Relaxed structures: NiZn with Sb on 2 of 10 Zn sites

The cell and atoms relaxed within their starting symmetry. The learned potential PET-MAD chose the sites of any additives.

The crystal (Ni10Sb2Zn8), relaxed in r2SCAN:
{"group": "C2/m", "cell": {"a": 12.298, "b": 6.493, "c": 8.723, "beta": 134.61}, "sites": [["Ni", "4g", 0, 0.2679, 0], ["Ni", "8j", 0.0956, 0.2554, 0.7951], ["Ni", "8j", 0.1997, 0.2524, 0.5989], ["Sb", "4i", 0.1941, 0, 0.0945], ["Zn", "2c", 0, 0, 0.5], ["Zn", "2d", 0, 0.5, 0.5], ["Zn", "4i", 0.1023, 0.5, 0.3039], ["Zn", "4i", 0.1063, 0, 0.3199], ["Zn", "4i", 0.204, 0.5, 0.1128]]}
